Relaxed crystal structures

Tm6NpO12 (R-3), relaxed in r2SCAN:
{"group": "R-3", "cell": {"a": 9.753, "c": 9.191}, "sites": [["Tm", "18f", 0.0365, 0.2506, 0.6404], ["Np", "3a", 0, 0, 0], ["O", "18f", 0.0295, 0.2195, 0.3971], ["O", "18f", 0.0346, 0.1967, 0.8851]]}
